Relaxed surfaces of LaVTa2O9 (P21)

Miller indices refer to the conventional cell with roughly a = 5.4 Å, b = 7.6 Å, c = 8.1 Å, beta = 92.3°. A slab's termination, or an adsorbate's site, needn't be the most stable one. Unless it was free, the lattice is the bulk crystal's, which may come from another functional.

A (10-2) slab (6 La, 54 O, 12 Ta and 6 V atoms), relaxed in r2SCAN with the first 30 atoms held:
78
Lattice="7.6951 0 0 0 13.1365 0 0 0 25.0465" pbc="T T F"
O 0.398 0.254 9.468
O 3.479 0.271 9.461
O 4.246 8.582 9.824
O 7.327 8.566 9.831
O 0.238 5.55 10.206
O 3.596 5.551 10.191
La 5.763 6.734 10.731
O 1.919 3.342 10.767
O 5.701 12.82 10.861
Ta 3.874 3.585 11.068
Ta 7.616 3.587 11.09
O 0.332 11.329 11.074
O 3.524 11.334 11.067
O 5.761 4.197 11.203
V 4.17 13.1 11.201
V 0.323 0.037 11.346
O 1.913 8.94 11.344
O 4.179 1.807 11.473
O 7.372 1.802 11.48
Ta 3.769 9.55 11.457
Ta 0.027 9.552 11.479
O 1.853 0.316 11.686
La 1.915 6.403 11.816
O 5.766 9.795 11.78
O 4.086 7.587 12.341
O 7.443 7.586 12.356
O 0.398 4.554 12.723
O 3.479 4.571 12.716
O 4.246 12.883 13.079
O 7.327 12.866 13.086
O 4.263 4.207 6.713
O 7.253 4.199 6.723
O 0.032 0.937 6.912
O 3.778 0.934 6.884
La 5.752 2.494 7.343
O 0.24 7.102 7.535
O 1.906 12.225 7.545
O 3.547 7.111 7.552
O 3.927 10.449 7.604
O 7.545 10.451 7.621
O 5.715 8.541 7.656
Ta 3.798 12.482 7.842
Ta 0.013 12.478 7.868
V 4.177 8.763 8.039
O 5.752 12.537 7.971
O 1.908 4.714 8.084
Ta 3.813 5.288 8.12
Ta 7.691 5.286 8.127
V 0.266 8.817 8.166
La 1.902 2.251 8.37
O 1.838 8.979 8.436
O 5.754 5.612 8.568
O 4.068 3.254 9.106
O 7.453 3.256 9.121
O 0.218 9.886 13.44
O 3.608 9.884 13.425
O 1.908 7.529 13.979
O 5.69 4.166 14.1
La 5.75 10.891 14.17
V 4.118 4.324 14.381
Ta 3.844 7.852 14.42
Ta 7.66 7.851 14.428
V 0.329 4.377 14.509
O 5.756 8.426 14.462
O 1.905 0.626 14.555
Ta 3.86 0.666 14.676
Ta 7.649 0.661 14.703
O 3.709 2.693 14.933
O 1.869 4.595 14.886
O 5.754 0.91 14.996
O 0.074 2.695 14.953
O 4.09 6.038 15.012
O 7.397 6.029 14.997
La 1.906 10.643 15.203
O 3.866 12.212 15.637
O 7.645 12.216 15.667
O 0.415 8.932 15.834
O 3.408 8.941 15.824

A (10-2) slab with H added as an adsorbate (1 H, 6 La, 54 O, 12 Ta and 6 V atoms, net moment 1 μB), relaxed in r2SCAN with the first 24 atoms held:
79
Lattice="7.6951 0 0 0 13.1365 0 0 0 25.0465" pbc="T T F"
O 4.263 4.207 6.713
O 7.253 4.199 6.723
O 0.032 0.937 6.912
O 3.778 0.934 6.883
La 5.752 2.494 7.343
O 0.24 7.102 7.535
O 1.906 12.225 7.544
O 3.547 7.111 7.552
O 3.927 10.449 7.604
O 7.545 10.451 7.621
O 5.715 8.541 7.655
Ta 3.798 12.482 7.841
Ta 0.013 12.478 7.868
V 4.177 8.763 8.039
O 5.752 12.537 7.971
O 1.908 4.714 8.083
Ta 3.813 5.288 8.119
Ta 7.691 5.286 8.126
V 0.266 8.817 8.165
La 1.902 2.251 8.37
O 1.838 8.979 8.436
O 5.754 5.612 8.568
O 4.068 3.254 9.106
O 7.453 3.256 9.121
O 0.402 0.248 9.485
O 3.468 0.241 9.476
O 4.285 8.66 9.845
O 7.332 8.654 9.858
O 0.222 5.54 10.198
O 3.603 5.534 10.198
O 1.923 3.27 10.707
La 5.769 6.687 10.788
O 5.712 12.844 10.857
Ta 3.866 3.543 10.998
Ta 7.621 3.567 11.038
O 0.306 11.34 11.095
O 3.564 11.329 11.1
O 5.757 4.138 11.217
V 4.178 13.073 11.197
V 0.337 0.024 11.353
O 1.921 8.985 11.389
O 4.157 1.776 11.505
O 7.401 1.784 11.53
Ta 3.787 9.535 11.602
Ta 0.019 9.559 11.627
O 1.863 0.272 11.719
La 1.908 6.445 11.774
O 5.773 9.845 11.921
O 4.083 7.593 12.377
O 7.451 7.603 12.392
O 0.421 4.521 12.697
O 3.477 4.505 12.714
O 4.259 12.884 13.097
O 7.308 12.874 13.116
O 0.269 9.896 13.539
O 3.576 9.869 13.53
O 1.919 7.488 14.006
O 5.706 4.164 14.172
La 5.754 10.875 14.298
V 4.054 4.271 14.364
V 0.071 4.269 14.471
Ta 3.848 7.817 14.488
Ta 7.674 7.814 14.495
O 5.762 8.396 14.514
O 1.906 0.482 14.746
Ta 3.876 0.597 14.705
Ta 7.64 0.569 14.748
O 0.105 2.606 14.94
O 3.704 2.614 14.853
O 1.915 4.595 14.97
O 4.073 6.003 15.038
O 7.435 6.026 15.048
O 5.758 0.864 15.111
La 1.914 10.618 15.321
H 1.938 5.44 15.434
O 3.936 12.101 15.642
O 7.572 12.083 15.68
O 0.44 8.861 15.92
O 3.397 8.854 15.917

A (10-2) slab with H added as an adsorbate (1 H, 6 La, 54 O, 12 Ta and 6 V atoms, net moment 1 μB), relaxed in r2SCAN with the first 24 atoms held:
79
Lattice="7.6951 0 0 0 13.1365 0 0 0 25.0465" pbc="T T F"
O 4.263 4.207 6.713
O 7.253 4.199 6.723
O 0.032 0.937 6.912
O 3.778 0.934 6.883
La 5.752 2.494 7.343
O 0.24 7.102 7.535
O 1.906 12.225 7.544
O 3.547 7.111 7.552
O 3.927 10.449 7.604
O 7.545 10.451 7.621
O 5.715 8.541 7.655
Ta 3.798 12.482 7.841
Ta 0.013 12.478 7.868
V 4.177 8.763 8.039
O 5.752 12.537 7.971
O 1.908 4.714 8.083
Ta 3.813 5.288 8.119
Ta 7.691 5.286 8.126
V 0.266 8.817 8.165
La 1.902 2.251 8.37
O 1.838 8.979 8.436
O 5.754 5.612 8.568
O 4.068 3.254 9.106
O 7.453 3.256 9.121
O 0.401 0.227 9.476
O 3.47 0.228 9.476
O 7.338 8.636 9.868
O 4.269 8.656 9.86
O 0.22 5.567 10.195
O 3.609 5.558 10.191
O 1.92 3.307 10.703
La 5.782 6.695 10.763
O 5.703 12.85 10.915
Ta 3.868 3.559 10.997
Ta 7.61 3.558 11.028
O 3.545 11.3 11.14
O 5.76 4.188 11.23
O 0.3 11.284 11.153
V 4.164 13.116 11.217
V 0.347 0.038 11.375
O 1.927 8.934 11.434
O 4.171 1.819 11.522
O 7.384 1.828 11.533
Ta 0.028 9.541 11.618
Ta 3.789 9.56 11.599
O 1.888 0.266 11.747
La 1.894 6.441 11.724
O 5.759 9.778 11.941
O 4.104 7.507 12.434
O 7.44 7.551 12.432
O 0.492 4.492 12.736
O 3.418 4.485 12.724
O 4.241 12.908 13.158
O 7.274 12.939 13.18
O 0.242 9.822 13.582
O 3.585 9.789 13.582
O 1.93 7.421 14.024
O 5.643 4.064 14.094
V 4.066 4.199 14.34
La 5.749 10.914 14.258
Ta 3.881 7.711 14.382
V 0.368 4.306 14.485
Ta 7.686 7.784 14.501
O 5.739 8.362 14.626
Ta 3.854 0.557 14.775
Ta 7.597 0.595 14.803
O 1.882 0.398 14.88
O 0.078 2.607 14.897
O 3.662 2.566 14.881
O 1.886 4.507 14.97
O 7.401 5.945 14.994
O 4.107 5.962 14.989
La 1.845 10.724 15.227
O 5.721 0.818 15.26
O 3.923 11.995 15.642
O 7.535 12.024 15.671
O 0.545 8.776 15.94
O 3.294 8.733 16.02
H 2.585 8.28 16.502

A (10-2) slab with H added as an adsorbate (1 H, 6 La, 54 O, 12 Ta and 6 V atoms, net moment 0.8 μB), relaxed in r2SCAN with the first 24 atoms held:
79
Lattice="7.6951 0 0 0 13.1365 0 0 0 25.0465" pbc="T T F"
O 4.263 4.207 6.713
O 7.253 4.199 6.723
O 0.032 0.937 6.912
O 3.778 0.934 6.883
La 5.752 2.494 7.343
O 0.24 7.102 7.535
O 1.906 12.225 7.544
O 3.547 7.111 7.552
O 3.927 10.449 7.604
O 7.545 10.451 7.621
O 5.715 8.541 7.655
Ta 3.798 12.482 7.841
Ta 0.013 12.478 7.868
V 4.177 8.763 8.039
O 5.752 12.537 7.971
O 1.908 4.714 8.083
Ta 3.813 5.288 8.119
Ta 7.691 5.286 8.126
V 0.266 8.817 8.165
La 1.902 2.251 8.37
O 1.838 8.979 8.436
O 5.754 5.612 8.568
O 4.068 3.254 9.106
O 7.453 3.256 9.121
O 0.402 0.236 9.463
O 3.478 0.216 9.49
O 7.34 8.641 9.876
O 4.269 8.659 9.854
O 0.22 5.572 10.194
O 3.609 5.553 10.19
O 1.925 3.309 10.707
La 5.758 6.694 10.758
O 5.687 12.839 10.921
Ta 3.863 3.55 11.001
Ta 7.602 3.563 11.025
O 0.32 11.28 11.137
O 5.756 4.19 11.231
O 3.566 11.304 11.176
V 4.147 13.095 11.222
V 0.372 0.055 11.385
O 1.917 8.932 11.436
O 4.175 1.802 11.507
O 7.377 1.843 11.544
Ta 3.789 9.519 11.614
Ta 0.029 9.571 11.613
La 1.934 6.435 11.726
O 1.921 0.276 11.755
O 5.771 9.78 11.944
O 7.413 7.492 12.44
O 4.082 7.562 12.418
O 0.508 4.485 12.733
O 3.434 4.496 12.729
O 4.256 12.947 13.161
O 7.28 12.912 13.194
O 0.238 9.779 13.603
O 3.578 9.822 13.569
O 1.88 7.419 14.022
O 5.672 4.107 14.098
La 5.759 10.915 14.264
V 4.094 4.253 14.353
Ta 7.597 7.709 14.381
V 0.348 4.26 14.467
Ta 3.791 7.784 14.506
O 5.76 8.359 14.623
Ta 3.882 0.595 14.785
Ta 7.623 0.553 14.813
O 1.906 0.408 14.9
O 0.074 2.577 14.869
O 3.7 2.594 14.893
O 1.842 4.49 14.993
O 7.368 5.947 14.959
O 4.067 5.961 15.032
La 1.943 10.717 15.234
O 5.749 0.805 15.283
O 3.947 12.016 15.642
O 7.564 11.985 15.675
O 3.267 8.786 15.941
O 0.506 8.717 16.027
H 1.184 8.246 16.534

A (10-2) slab (6 La, 54 O, 12 Ta and 6 V atoms), relaxed in r2SCAN with the first 24 atoms held:
78
Lattice="7.6951 0 0 0 13.1365 0 0 0 25.0465" pbc="T T F"
O 4.263 4.207 6.713
O 7.253 4.199 6.723
O 0.032 0.937 6.912
O 3.778 0.934 6.883
La 5.752 2.494 7.343
O 0.24 7.102 7.535
O 1.906 12.225 7.544
O 3.547 7.111 7.552
O 3.927 10.449 7.604
O 7.545 10.451 7.621
O 5.715 8.541 7.655
Ta 3.798 12.482 7.841
Ta 0.013 12.478 7.868
V 4.177 8.763 8.039
O 5.752 12.537 7.971
O 1.908 4.714 8.083
Ta 3.813 5.288 8.119
Ta 7.691 5.286 8.126
V 0.266 8.817 8.165
La 1.902 2.251 8.37
O 1.838 8.979 8.436
O 5.754 5.612 8.568
O 4.068 3.254 9.106
O 7.453 3.256 9.121
O 0.403 0.233 9.489
O 3.471 0.234 9.479
O 4.28 8.664 9.846
O 7.336 8.659 9.861
O 0.219 5.539 10.201
O 3.606 5.538 10.19
O 1.919 3.265 10.69
La 5.764 6.703 10.78
O 5.712 12.846 10.867
Ta 3.857 3.551 11.002
Ta 7.613 3.568 11.025
O 0.305 11.343 11.131
O 3.564 11.336 11.118
O 5.76 4.153 11.225
V 4.18 13.082 11.208
V 0.335 0.027 11.362
O 1.92 8.994 11.389
O 4.16 1.785 11.499
O 7.393 1.79 11.5
Ta 3.788 9.545 11.616
Ta 0.016 9.556 11.639
O 1.86 0.284 11.727
La 1.919 6.477 11.73
O 5.771 9.838 11.929
O 4.078 7.585 12.371
O 7.448 7.59 12.379
O 0.498 4.488 12.709
O 3.423 4.499 12.705
O 4.254 12.913 13.107
O 7.301 12.925 13.12
O 3.573 9.853 13.538
O 0.261 9.856 13.556
O 1.907 7.452 13.983
O 5.668 4.119 14.052
V 4.096 4.246 14.337
La 5.749 10.851 14.346
V 0.358 4.294 14.472
Ta 3.834 7.768 14.486
Ta 7.669 7.765 14.488
O 5.756 8.343 14.512
Ta 3.87 0.583 14.735
O 1.902 0.48 14.789
Ta 7.631 0.583 14.767
O 0.053 2.605 14.882
O 3.721 2.592 14.876
O 1.874 4.48 14.946
O 7.407 5.938 14.989
O 4.076 5.952 15.022
O 5.747 0.805 15.183
La 1.904 10.592 15.333
O 3.918 12.048 15.634
O 7.582 12.048 15.658
O 0.427 8.795 15.918
O 3.393 8.809 15.911
